Relaxed structures from a DFT study of the reaction H2Se(g) → SeH* + H* (dissociative adsorption) at the two atoms of one dimer (bare Si and bare Si) on otherwise Cl-covered Si(001)-2×1

They can include metastable forms and reference structures, such as a clean host or a free molecule. Learned potentials proposed many of the starting structures, and made any amorphous part.

A slab (Cl14H34SeSi112), relaxed in r2SCAN+rVV10 with the first 64 atoms held:
161
Lattice="15.3748 0 0 0 15.3748 0 0 0 25" pbc="T T F"
H 1.922 0.789 6
H 5.766 0.789 6
H 9.609 0.789 6
H 13.453 0.789 6
H 1.922 3.055 6
H 5.766 3.055 6
H 9.609 3.055 6
H 13.453 3.055 6
H 1.922 4.633 6
H 5.766 4.633 6
H 9.609 4.633 6
H 13.453 4.633 6
H 1.922 6.899 6
H 5.766 6.899 6
H 9.609 6.899 6
H 13.453 6.899 6
H 1.922 8.476 6
H 5.766 8.476 6
H 9.609 8.476 6
H 13.453 8.476 6
H 1.922 10.742 6
H 5.766 10.742 6
H 9.609 10.742 6
H 13.453 10.742 6
H 1.922 12.32 6
H 5.766 12.32 6
H 9.609 12.32 6
H 13.453 12.32 6
H 1.922 14.586 6
H 5.766 14.586 6
H 9.609 14.586 6
H 13.453 14.586 6
Si 1.922 1.922 6.968
Si 5.766 1.922 6.968
Si 9.609 1.922 6.968
Si 13.453 1.922 6.968
Si 1.922 5.766 6.968
Si 5.766 5.766 6.968
Si 9.609 5.766 6.968
Si 13.453 5.766 6.968
Si 1.922 9.609 6.968
Si 5.766 9.609 6.968
Si 9.609 9.609 6.968
Si 13.453 9.609 6.968
Si 1.922 13.453 6.968
Si 5.766 13.453 6.968
Si 9.609 13.453 6.968
Si 13.453 13.453 6.968
Si 0 1.922 8.327
Si 3.844 1.922 8.327
Si 7.687 1.922 8.327
Si 11.531 1.922 8.327
Si 0 5.766 8.327
Si 3.844 5.766 8.327
Si 7.687 5.766 8.327
Si 11.531 5.766 8.327
Si 0 9.609 8.327
Si 3.844 9.609 8.327
Si 7.687 9.609 8.327
Si 11.531 9.609 8.327
Si 0 13.453 8.327
Si 3.844 13.453 8.327
Si 7.687 13.453 8.327
Si 11.531 13.453 8.327
Si 3.876 0 9.685
Si 7.661 0 9.685
Si 11.561 0 9.685
Si 15.344 0 9.683
Si 3.875 3.844 9.685
Si 7.658 3.842 9.681
Si 11.563 3.842 9.683
Si 15.336 3.845 9.688
Si 3.874 7.687 9.683
Si 7.665 7.688 9.682
Si 11.566 7.688 9.683
Si 15.339 7.687 9.684
Si 3.875 11.53 9.685
Si 7.658 11.533 9.681
Si 11.562 11.532 9.683
Si 15.336 11.53 9.687
Si 1.922 0 10.963
Si 9.611 0.001 10.971
Si 1.919 3.843 10.961
Si 9.61 3.84 10.958
Si 1.92 7.687 10.959
Si 9.614 7.688 10.964
Si 1.919 11.532 10.961
Si 9.608 11.534 10.959
Si 5.769 0 11.12
Si 13.453 0 11.119
Si 5.77 3.843 11.117
Si 13.446 3.854 11.13
Si 5.77 7.687 11.11
Si 13.454 7.687 11.125
Si 5.77 11.531 11.118
Si 13.446 11.52 11.129
Si 1.922 1.922 12.286
Si 9.615 1.926 12.291
Si 1.916 5.766 12.282
Si 9.65 5.76 12.275
Si 1.914 9.609 12.282
Si 9.645 9.615 12.28
Si 1.921 13.453 12.285
Si 9.616 13.45 12.289
Si 5.771 1.923 12.518
Si 13.451 1.924 12.514
Si 5.777 5.771 12.51
Si 13.419 5.775 12.536
Si 5.776 9.603 12.511
Si 13.419 9.6 12.534
Si 5.77 13.452 12.517
Si 13.452 13.452 12.513
Si 7.808 5.761 13.737
Si 7.802 9.602 13.748
Si 0.091 1.922 13.765
Si 3.753 1.921 13.765
Si 7.784 1.923 13.775
Si 11.443 1.933 13.775
Si 0.081 5.766 13.76
Si 3.756 5.759 13.754
Si 11.414 5.872 13.813
Si 11.415 9.502 13.811
Si 0.081 9.608 13.761
Si 3.754 9.615 13.753
Si 11.444 13.445 13.774
Si 0.092 13.452 13.766
Si 3.753 13.454 13.764
Si 7.784 13.454 13.771
Si 8.644 7.678 14.824
Si 3.121 7.687 14.943
Si 8.439 11.521 14.945
Si 0.712 0 14.978
Si 3.13 0 14.979
Si 8.412 0 14.983
Si 10.831 0.001 14.981
Si 0.709 3.847 14.976
Si 3.128 3.844 14.973
Si 8.432 3.855 14.956
Si 10.851 3.886 14.959
Si 0.703 7.687 14.973
Si 0.71 11.527 14.976
Si 3.129 11.53 14.971
Si 10.857 11.489 14.954
Si 10.997 7.688 15.312
H 6.272 7.647 16.84
Cl 0.012 -0.001 16.916
Cl 3.837 0 16.915
Cl 7.708 0.001 16.923
Cl 11.527 -0.001 16.92
Cl 0.017 3.844 16.916
Cl 3.84 3.858 16.911
Cl 11.511 3.877 16.918
Cl 7.698 3.954 16.899
Cl 0.015 7.687 16.915
Cl 3.843 7.69 16.906
Cl 0.019 11.53 16.917
Cl 3.847 11.518 16.908
Cl 7.723 11.476 16.913
Cl 11.507 11.496 16.917
Se 7.728 7.601 17.134
H 7.773 9.076 17.287

A slab (Cl14H34SeSi112), relaxed in r2SCAN+rVV10 with the first 64 atoms held:
161
Lattice="15.3748 0 0 0 15.3748 0 0 0 25" pbc="T T F"
H 1.922 0.789 6
H 5.766 0.789 6
H 9.609 0.789 6
H 13.453 0.789 6
H 1.922 3.055 6
H 5.766 3.055 6
H 9.609 3.055 6
H 13.453 3.055 6
H 1.922 4.633 6
H 5.766 4.633 6
H 9.609 4.633 6
H 13.453 4.633 6
H 1.922 6.899 6
H 5.766 6.899 6
H 9.609 6.899 6
H 13.453 6.899 6
H 1.922 8.476 6
H 5.766 8.476 6
H 9.609 8.476 6
H 13.453 8.476 6
H 1.922 10.742 6
H 5.766 10.742 6
H 9.609 10.742 6
H 13.453 10.742 6
H 1.922 12.32 6
H 5.766 12.32 6
H 9.609 12.32 6
H 13.453 12.32 6
H 1.922 14.586 6
H 5.766 14.586 6
H 9.609 14.586 6
H 13.453 14.586 6
Si 1.922 1.922 6.968
Si 5.766 1.922 6.968
Si 9.609 1.922 6.968
Si 13.453 1.922 6.968
Si 1.922 5.766 6.968
Si 5.766 5.766 6.968
Si 9.609 5.766 6.968
Si 13.453 5.766 6.968
Si 1.922 9.609 6.968
Si 5.766 9.609 6.968
Si 9.609 9.609 6.968
Si 13.453 9.609 6.968
Si 1.922 13.453 6.968
Si 5.766 13.453 6.968
Si 9.609 13.453 6.968
Si 13.453 13.453 6.968
Si 0 1.922 8.327
Si 3.844 1.922 8.327
Si 7.687 1.922 8.327
Si 11.531 1.922 8.327
Si 0 5.766 8.327
Si 3.844 5.766 8.327
Si 7.687 5.766 8.327
Si 11.531 5.766 8.327
Si 0 9.609 8.327
Si 3.844 9.609 8.327
Si 7.687 9.609 8.327
Si 11.531 9.609 8.327
Si 0 13.453 8.327
Si 3.844 13.453 8.327
Si 7.687 13.453 8.327
Si 11.531 13.453 8.327
Si 3.877 0 9.685
Si 7.661 0 9.686
Si 11.561 0 9.686
Si 15.344 0 9.683
Si 3.874 3.844 9.685
Si 7.658 3.842 9.681
Si 11.561 3.843 9.685
Si 15.336 3.845 9.687
Si 3.873 7.687 9.682
Si 7.664 7.687 9.682
Si 11.566 7.686 9.683
Si 15.34 7.687 9.683
Si 3.875 11.531 9.685
Si 7.658 11.533 9.681
Si 11.564 11.533 9.682
Si 15.338 11.53 9.687
Si 1.922 -0.001 10.963
Si 9.61 -0.001 10.974
Si 1.918 3.842 10.96
Si 9.607 3.843 10.963
Si 1.92 7.687 10.959
Si 9.614 7.685 10.962
Si 1.92 11.53 10.962
Si 9.611 11.535 10.957
Si 5.77 -0.001 11.121
Si 13.454 0 11.119
Si 5.77 3.844 11.118
Si 13.445 3.855 11.13
Si 5.769 7.688 11.109
Si 13.455 7.687 11.124
Si 5.77 11.532 11.117
Si 13.447 11.521 11.129
Si 1.921 1.922 12.284
Si 9.615 1.925 12.291
Si 1.913 5.765 12.28
Si 9.642 5.763 12.285
Si 1.918 9.608 12.283
Si 9.651 9.614 12.27
Si 9.614 13.448 12.293
Si 1.922 13.452 12.285
Si 5.769 1.923 12.518
Si 13.452 1.924 12.514
Si 5.772 5.772 12.51
Si 13.42 5.776 12.536
Si 5.773 9.604 12.508
Si 13.424 9.599 12.533
Si 5.771 13.451 12.52
Si 13.452 13.452 12.513
Si 7.807 9.613 13.727
Si 0.092 1.922 13.766
Si 3.752 1.921 13.764
Si 7.783 1.922 13.774
Si 11.444 1.931 13.775
Si 0.082 5.768 13.762
Si 3.751 5.763 13.751
Si 7.796 5.775 13.753
Si 11.415 5.876 13.814
Si 11.418 9.501 13.807
Si 0.084 9.607 13.761
Si 3.755 9.611 13.757
Si 11.445 13.443 13.775
Si 0.092 13.452 13.766
Si 3.753 13.453 13.765
Si 7.783 13.45 13.78
Si 8.639 7.701 14.825
Si 8.438 3.856 14.948
Si 0.713 -0.001 14.978
Si 3.131 0 14.977
Si 8.412 0 14.986
Si 10.831 0 14.982
Si 0.711 3.848 14.975
Si 3.13 3.845 14.97
Si 10.857 3.888 14.955
Si 0.71 7.687 14.976
Si 3.129 7.685 14.956
Si 0.711 11.526 14.975
Si 3.131 11.529 14.973
Si 8.438 11.513 14.951
Si 10.856 11.487 14.953
Si 10.996 7.692 15.316
Cl 0.014 -0.001 16.916
Cl 3.839 0.001 16.913
Cl 11.528 0.001 16.921
Cl 0.019 3.843 16.916
Cl 3.85 3.854 16.906
Cl 7.727 3.903 16.918
Cl 11.503 3.883 16.919
Cl 0.014 7.687 16.917
Cl 3.876 7.67 16.894
Cl 7.731 11.384 16.906
Cl 0.017 11.529 16.915
Cl 3.844 11.52 16.91
Cl 11.51 11.488 16.915
Cl 7.71 15.37 16.926
Se 7.549 7.768 17.09
H 7.732 6.309 17.295
H 8.847 8.058 17.73

A slab (Cl14H34SeSi112), relaxed in r2SCAN+rVV10 with the first 64 atoms held:
161
Lattice="15.3748 0 0 0 15.3748 0 0 0 25" pbc="T T F"
H 1.922 0.789 6
H 5.766 0.789 6
H 9.609 0.789 6
H 13.453 0.789 6
H 1.922 3.055 6
H 5.766 3.055 6
H 9.609 3.055 6
H 13.453 3.055 6
H 1.922 4.633 6
H 5.766 4.633 6
H 9.609 4.633 6
H 13.453 4.633 6
H 1.922 6.899 6
H 5.766 6.899 6
H 9.609 6.899 6
H 13.453 6.899 6
H 1.922 8.476 6
H 5.766 8.476 6
H 9.609 8.476 6
H 13.453 8.476 6
H 1.922 10.742 6
H 5.766 10.742 6
H 9.609 10.742 6
H 13.453 10.742 6
H 1.922 12.32 6
H 5.766 12.32 6
H 9.609 12.32 6
H 13.453 12.32 6
H 1.922 14.586 6
H 5.766 14.586 6
H 9.609 14.586 6
H 13.453 14.586 6
Si 1.922 1.922 6.968
Si 5.766 1.922 6.968
Si 9.609 1.922 6.968
Si 13.453 1.922 6.968
Si 1.922 5.766 6.968
Si 5.766 5.766 6.968
Si 9.609 5.766 6.968
Si 13.453 5.766 6.968
Si 1.922 9.609 6.968
Si 5.766 9.609 6.968
Si 9.609 9.609 6.968
Si 13.453 9.609 6.968
Si 1.922 13.453 6.968
Si 5.766 13.453 6.968
Si 9.609 13.453 6.968
Si 13.453 13.453 6.968
Si 0 1.922 8.327
Si 3.844 1.922 8.327
Si 7.687 1.922 8.327
Si 11.531 1.922 8.327
Si 0 5.766 8.327
Si 3.844 5.766 8.327
Si 7.687 5.766 8.327
Si 11.531 5.766 8.327
Si 0 9.609 8.327
Si 3.844 9.609 8.327
Si 7.687 9.609 8.327
Si 11.531 9.609 8.327
Si 0 13.453 8.327
Si 3.844 13.453 8.327
Si 7.687 13.453 8.327
Si 11.531 13.453 8.327
Si 3.875 0 9.683
Si 7.657 0 9.685
Si 11.558 0 9.686
Si 15.342 0 9.685
Si 3.881 3.845 9.687
Si 7.657 3.842 9.683
Si 11.561 3.842 9.681
Si 15.343 3.844 9.685
Si 3.878 7.687 9.683
Si 7.653 7.687 9.683
Si 11.555 7.687 9.682
Si 15.345 7.687 9.683
Si 3.881 11.53 9.687
Si 7.657 11.533 9.683
Si 11.561 11.533 9.681
Si 15.343 11.531 9.685
Si 1.921 0 10.963
Si 9.607 0 10.972
Si 1.924 3.844 10.961
Si 9.611 3.841 10.959
Si 1.924 7.687 10.96
Si 9.605 7.687 10.962
Si 1.924 11.531 10.961
Si 9.611 11.534 10.959
Si 5.765 0 11.119
Si 13.449 0 11.12
Si 13.449 3.845 11.12
Si 5.772 3.853 11.127
Si 5.764 7.687 11.123
Si 13.449 7.687 11.111
Si 5.772 11.522 11.127
Si 13.449 11.53 11.12
Si 1.922 1.922 12.285
Si 9.603 1.926 12.291
Si 1.927 5.766 12.283
Si 9.573 5.761 12.277
Si 1.927 9.609 12.283
Si 9.573 9.614 12.277
Si 9.603 13.449 12.291
Si 1.922 13.453 12.285
Si 5.767 1.923 12.513
Si 13.449 1.923 12.518
Si 5.796 5.773 12.53
Si 13.446 5.774 12.514
Si 5.796 9.601 12.531
Si 13.446 9.601 12.514
Si 5.766 13.451 12.513
Si 13.449 13.451 12.518
Si 11.415 5.77 13.745
Si 11.415 9.605 13.746
Si 0.092 1.921 13.765
Si 3.752 1.922 13.765
Si 7.774 1.931 13.775
Si 11.435 1.922 13.774
Si 0.092 5.765 13.76
Si 3.763 5.766 13.759
Si 7.799 5.871 13.805
Si 7.8 9.503 13.805
Si 0.092 9.609 13.759
Si 3.763 9.609 13.759
Si 7.774 13.443 13.775
Si 0.092 13.453 13.765
Si 3.752 13.452 13.765
Si 11.435 13.453 13.774
Si 10.551 7.687 14.821
Si 10.783 3.856 14.95
Si 10.783 11.519 14.95
Si 0.713 0 14.978
Si 3.132 0 14.978
Si 8.388 0 14.981
Si 10.807 0 14.985
Si 0.714 3.845 14.973
Si 3.134 3.848 14.975
Si 8.365 3.888 14.953
Si 0.725 7.687 14.962
Si 3.143 7.687 14.971
Si 0.714 11.529 14.972
Si 3.134 11.527 14.975
Si 8.365 11.487 14.953
Si 8.2 7.687 15.307
Cl 0.007 -0.001 16.914
Cl 3.832 0.001 16.915
Cl 7.692 0 16.921
Cl 11.511 0.001 16.924
Cl 3.83 3.845 16.914
Cl 0.002 3.85 16.911
Cl 7.718 3.89 16.919
Cl 11.505 3.937 16.905
Cl 0.01 7.687 16.909
Cl 3.851 7.688 16.908
Cl 11.504 11.442 16.906
Cl 0.003 11.524 16.911
Cl 3.829 11.531 16.915
Cl 7.717 11.484 16.919
Se 11.634 7.685 17.087
H 10.734 6.637 17.598
H 10.761 8.76 17.589
